Relaxed point defects in ZnBeS2 (Pmc21)

Each is one defect in a periodic cell, named by the atoms that it adds and removes. Nearby atoms may have rearranged, and its site needn't be the most stable one. Unless it was free, the lattice is the bulk crystal's, which may come from another functional.

P in place of one S atom (Be16PS31Zn16, atomic moments summing to 0.6 μB), relaxed in r2SCAN+rVV10:
64
Lattice="-7.1746 6.2786 5.9414 -7.1746 6.2786 -5.9414 -7.1746 -6.2786 5.9414" pbc="T T T"
S -8.984 5.354 -3.829
Zn -10.767 4.196 -2.952
Be -8.999 7.287 -2.959
Zn -7.178 4.237 -2.943
S -8.963 0.914 -0.856
S -5.378 0.912 -0.858
S -12.563 7.19 -0.863
S -8.995 7.181 -0.838
S -10.766 4.28 -0.638
S -7.174 4.293 -0.632
Zn -14.351 2.056 0.028
Zn -10.774 2.054 0.018
Zn -7.168 2.066 0.02
Zn -3.573 2.052 0.021
Be -12.562 5.268 -0.016
Be -8.978 5.269 0.002
Zn -14.344 8.347 0.021
Zn -10.779 8.344 0.02
S -8.975 -0.909 2.108
S -5.386 -0.925 2.113
S -12.578 -0.843 2.115
S -16.106 5.326 2.116
S -12.533 5.38 2.102
S -8.96 5.373 2.111
P -14.373 1.926 2.296
S -10.705 2.013 2.336
S -7.165 1.999 2.335
S -3.617 1.985 2.333
S -14.343 8.28 2.338
S -10.778 8.293 2.333
Zn -7.184 -2.073 2.979
Zn -10.772 -2.035 2.998
Be -8.936 1.008 2.971
Be -5.386 0.999 2.964
Be -12.461 1.078 3.023
Zn -17.924 4.205 2.99
Zn -14.275 4.202 3.014
Zn -10.745 4.234 3
Zn -7.168 4.227 2.998
Be -16.118 7.269 2.974
Be -12.552 7.299 2.973
Be -8.969 7.294 2.958
S -12.539 0.92 5.11
S -8.957 0.909 5.087
S -19.728 7.196 5.052
S -8.974 7.188 5.053
S -10.76 -1.991 5.308
S -7.174 -1.989 5.281
S -17.944 4.293 5.31
S -14.347 4.285 5.319
S -10.762 4.29 5.31
S -7.174 4.294 5.311
Be -12.551 -1.01 5.943
Be -8.955 -1.017 5.934
Be -19.737 5.298 5.93
Be -16.151 5.274 5.934
Be -12.554 5.271 5.943
Be -8.971 5.284 5.934
Zn -14.37 2.05 5.952
Zn -10.74 2.069 5.965
S -12.543 -0.921 8.053
S -14.345 1.986 8.266
S -10.738 1.967 8.272
Be -12.546 1.001 8.893

P in place of one S atom (Be40PS79Zn40, charge -1), relaxed in r2SCAN+rVV10:
160
Lattice="14.3493 0 0 7.1746 6.2786 -11.8828 7.1746 12.5572 5.9414" pbc="T T T"
S 8.968 5.367 -9.771
S 12.559 5.355 -9.769
S 16.142 5.36 -9.769
S 19.726 5.356 -9.769
S 14.35 8.265 -9.551
S 17.934 8.266 -9.551
S 10.779 8.261 -9.537
S 21.506 8.26 -9.536
Be 8.969 7.301 -8.924
Be 12.55 7.281 -8.92
Be 16.143 7.285 -8.92
Be 19.735 7.282 -8.92
Zn 10.687 10.538 -8.918
Zn 14.34 10.496 -8.897
Zn 17.941 10.498 -8.896
Zn 21.602 10.536 -8.913
S 8.972 7.193 -6.797
S 12.558 7.187 -6.801
S 16.146 7.19 -6.803
S 19.736 7.187 -6.8
S 12.556 13.469 -6.798
S 16.142 13.47 -6.798
S 19.729 13.469 -6.797
S 23.317 13.479 -6.777
S 7.178 4.286 -6.583
S 10.762 4.286 -6.584
S 14.35 4.284 -6.584
S 17.939 4.284 -6.584
S 10.777 10.563 -6.567
S 14.352 10.565 -6.579
S 17.934 10.565 -6.578
S 21.51 10.563 -6.565
S 14.35 16.848 -6.579
S 17.936 16.848 -6.579
S 21.523 16.85 -6.577
S 25.113 16.849 -6.576
Be 23.319 11.542 -5.957
Be 5.384 5.272 -5.948
Be 8.97 5.278 -5.946
Be 12.556 5.273 -5.948
Be 16.145 5.271 -5.947
Zn 14.351 8.34 -5.928
Zn 17.946 8.34 -5.93
Zn 7.18 8.351 -5.927
Zn 10.769 8.352 -5.927
Be 12.551 11.545 -5.944
Be 16.143 11.547 -5.946
Be 19.736 11.544 -5.943
Zn 14.345 14.618 -5.926
Zn 17.939 14.618 -5.928
Zn 21.526 14.618 -5.926
Zn 25.107 14.617 -5.925
Be 16.143 17.841 -5.946
Be 19.731 17.834 -5.945
Be 23.318 17.83 -5.946
Be 26.904 17.835 -5.945
S 5.386 5.366 -3.836
S 8.97 5.363 -3.828
S 12.553 5.366 -3.835
S 16.145 5.364 -3.837
S 8.968 11.635 -3.826
S 12.557 11.641 -3.821
S 16.141 11.637 -3.826
S 19.726 11.64 -3.821
S 3.584 1.99 -3.614
S 7.172 1.993 -3.609
S 10.762 1.992 -3.609
S 14.35 1.991 -3.613
S 7.175 8.264 -3.606
S 10.761 8.264 -3.606
S 14.344 8.27 -3.617
S 17.941 8.27 -3.618
S 14.349 14.544 -3.608
S 17.934 14.544 -3.61
S 21.521 14.539 -3.607
S 25.11 14.54 -3.605
Zn 14.347 4.217 -2.953
Zn 17.944 4.214 -2.954
Be 8.968 7.284 -2.97
Be 12.555 7.283 -2.97
Be 16.143 7.292 -2.986
Be 19.73 7.284 -2.971
Zn 10.761 10.488 -2.954
Zn 21.524 10.488 -2.954
Be 12.556 13.56 -2.973
Be 16.142 13.559 -2.975
Be 19.728 13.559 -2.974
Be 23.316 13.552 -2.977
Zn 14.352 16.774 -2.958
Zn 17.934 16.773 -2.958
Zn 21.524 16.763 -2.957
Zn 25.11 16.764 -2.957
Zn 7.175 4.218 -2.948
Zn 10.766 4.216 -2.949
Zn 14.346 10.486 -2.944
Zn 17.935 10.486 -2.944
S 1.793 0.927 -0.852
S 5.372 0.918 -0.856
S 8.966 0.917 -0.856
S 12.563 0.921 -0.854
S 5.373 7.195 -0.857
S 8.967 7.195 -0.853
S 12.56 7.194 -0.856
S 16.14 7.201 -0.894
S 12.559 13.471 -0.857
S 16.145 13.47 -0.857
S 19.731 13.471 -0.858
S 23.319 13.467 -0.858
S 3.602 4.288 -0.665
S 14.336 4.289 -0.665
S 7.178 4.288 -0.639
S 10.759 4.289 -0.639
S 10.763 10.564 -0.635
S 14.351 10.561 -0.632
S 17.935 10.561 -0.631
S 21.523 10.565 -0.635
Zn 3.584 2.09 0.043
Zn 7.167 2.064 0.017
Zn 10.763 2.066 0.017
Zn 14.353 2.091 0.044
Be 5.376 5.271 0.005
Be 8.968 5.272 0
Be 12.561 5.27 0.007
Be 16.144 5.277 0.007
Zn 7.163 8.338 0.018
Zn 10.769 8.335 0.02
Zn 14.368 8.322 0.039
Zn 17.913 8.322 0.036
Be 8.969 11.546 -0.001
Be 12.559 11.548 -0.002
Be 16.143 11.547 0.001
Be 19.728 11.549 -0.002
Zn 10.763 14.615 0.018
Zn 14.353 14.619 0.019
Zn 17.94 14.619 0.018
Zn 21.528 14.615 0.019
S 5.399 5.361 2.112
S 8.967 5.363 2.114
S 12.538 5.359 2.114
P 16.142 5.393 2.09
S 8.968 11.646 2.116
S 16.143 11.646 2.119
S 12.55 11.654 2.114
S 19.736 11.654 2.113
S 7.177 8.274 2.332
S 10.757 8.273 2.334
S 14.334 8.292 2.342
S 17.949 8.293 2.341
Be 5.376 7.278 2.957
Be 8.967 7.284 2.963
Be 12.559 7.276 2.957
Be 16.142 7.27 2.971
Zn 7.174 10.495 2.991
Zn 10.763 10.494 2.991
Zn 14.338 10.496 2.989
Zn 17.948 10.496 2.99
Be 8.967 13.567 2.974
Be 12.55 13.569 2.97
Be 16.142 13.564 2.968
Be 19.735 13.568 2.971

P in place of one S atom (Be40PS79Zn40, charge +1), relaxed in r2SCAN+rVV10:
160
Lattice="14.3493 0 0 7.1746 6.2786 -11.8828 7.1746 12.5572 5.9414" pbc="T T T"
S 8.977 5.296 -9.783
S 19.721 5.326 -9.772
S 12.544 5.385 -9.769
S 16.138 5.372 -9.764
S 21.528 8.122 -9.592
S 17.961 8.232 -9.572
S 10.709 8.258 -9.566
S 14.334 8.293 -9.557
Be 8.979 7.186 -8.923
Be 19.729 7.216 -8.898
Be 12.541 7.302 -8.92
Be 16.12 7.28 -8.918
Zn 10.556 10.448 -8.871
Zn 14.244 10.521 -8.909
Zn 17.685 10.315 -8.775
Zn 21.772 10.13 -8.651
S 8.973 7.175 -6.798
S 12.549 7.213 -6.812
S 16.139 7.215 -6.81
S 19.733 7.189 -6.792
S 12.539 13.483 -6.801
S 16.151 13.48 -6.797
S 19.77 13.474 -6.801
S 23.303 13.495 -6.774
S 7.177 4.29 -6.57
S 10.769 4.29 -6.582
S 14.348 4.299 -6.584
S 17.935 4.295 -6.582
S 10.719 10.577 -6.579
S 14.335 10.592 -6.599
S 17.952 10.574 -6.559
S 14.347 16.832 -6.59
S 17.955 16.833 -6.595
S 21.525 16.889 -6.556
S 25.102 16.854 -6.581
S 21.542 10.521 -6.46
Be 12.551 5.285 -5.962
Be 16.146 5.282 -5.965
Be 12.537 11.569 -5.955
Be 16.151 17.798 -5.961
Be 26.905 17.814 -5.951
Be 5.38 5.263 -5.937
Be 8.978 5.255 -5.93
Zn 7.186 8.271 -5.85
Zn 10.756 8.337 -5.915
Zn 17.943 8.324 -5.908
Zn 14.337 8.364 -5.943
Be 16.129 11.571 -5.94
Be 19.754 11.569 -5.938
Be 23.317 11.58 -5.897
Zn 14.342 14.617 -5.923
Zn 17.957 14.619 -5.929
Zn 25.102 14.637 -5.91
Zn 21.534 14.662 -5.891
Be 19.724 17.853 -5.942
Be 23.325 17.856 -5.937
S 16.146 5.391 -3.859
S 5.379 5.361 -3.819
S 8.985 5.35 -3.803
S 12.554 5.389 -3.85
S 12.54 11.647 -3.843
S 16.145 11.65 -3.836
S 19.734 11.643 -3.829
S 8.964 11.651 -3.798
S 3.571 2.008 -3.609
S 7.172 2.013 -3.604
S 10.782 2.024 -3.592
S 14.355 1.952 -3.643
S 7.182 8.247 -3.563
S 10.759 8.269 -3.607
S 14.347 8.299 -3.639
S 17.949 8.277 -3.61
S 14.346 14.533 -3.614
S 17.949 14.535 -3.62
S 25.102 14.545 -3.605
S 21.521 14.56 -3.591
Zn 14.351 4.188 -3.086
Zn 17.916 4.23 -2.961
Be 8.981 7.27 -2.954
Be 12.573 7.306 -2.994
Be 16.135 7.316 -3.015
Be 19.727 7.275 -2.958
Zn 14.341 10.517 -2.964
Be 12.549 13.565 -2.977
Be 16.148 13.571 -2.977
Be 19.733 13.562 -2.97
Be 23.315 13.571 -2.958
Zn 17.957 16.748 -2.95
Zn 21.511 16.788 -2.952
Zn 7.172 4.226 -2.935
Zn 10.8 4.238 -2.911
Zn 10.762 10.492 -2.945
Zn 17.934 10.5 -2.949
Zn 21.521 10.485 -2.942
Zn 14.345 16.748 -2.943
Zn 25.095 16.758 -2.947
S 1.801 0.88 -0.878
S 5.37 0.941 -0.857
S 8.972 0.946 -0.853
S 12.557 0.898 -0.867
S 12.604 7.216 -0.873
S 16.129 7.231 -0.914
S 12.551 13.488 -0.862
S 16.154 13.499 -0.861
S 19.727 13.466 -0.86
S 23.323 13.464 -0.851
S 14.376 4.223 -0.785
S 5.369 7.196 -0.842
S 8.988 7.193 -0.837
S 14.355 10.618 -0.654
S 3.546 4.303 -0.633
S 7.171 4.313 -0.611
S 10.846 4.329 -0.56
S 10.775 10.56 -0.635
S 17.932 10.571 -0.641
S 21.523 10.56 -0.632
Be 12.729 5.29 -0.085
Be 16.065 5.292 -0.125
Zn 14.365 2.035 -0.031
Zn 3.558 2.07 -0.007
Zn 7.168 2.079 0.008
Zn 10.783 2.076 -0.018
Be 5.336 5.28 -0.003
Be 8.996 5.275 -0.008
Zn 7.175 8.338 0.018
Zn 10.795 8.335 0.015
Zn 17.919 8.348 0.014
Zn 14.375 8.411 0.01
Be 8.973 11.538 -0.003
Be 19.729 11.547 -0.004
Be 12.556 11.575 -0.008
Be 16.152 11.584 -0.011
Zn 10.756 14.627 0.018
Zn 14.351 14.622 0.02
Zn 17.952 14.63 0.029
Zn 21.522 14.616 -0.009
S 13.325 5.494 2.028
P 15.635 5.55 1.987
S 5.2 5.346 2.129
S 8.97 5.355 2.125
S 8.983 11.597 2.113
S 19.729 11.628 2.11
S 12.532 11.693 2.105
S 16.17 11.709 2.104
S 7.172 8.229 2.334
S 10.839 8.19 2.33
S 17.899 8.272 2.335
S 14.369 8.495 2.343
Be 8.975 13.535 2.947
Be 5.336 7.287 2.974
Be 8.994 7.286 2.983
Be 12.727 7.379 2.987
Be 16.057 7.414 3.008
Zn 7.168 10.469 2.981
Zn 10.795 10.454 2.974
Zn 17.922 10.507 2.99
Zn 14.355 10.676 3.026
Be 12.54 13.601 2.965
Be 16.157 13.612 2.968
Be 19.734 13.553 2.954
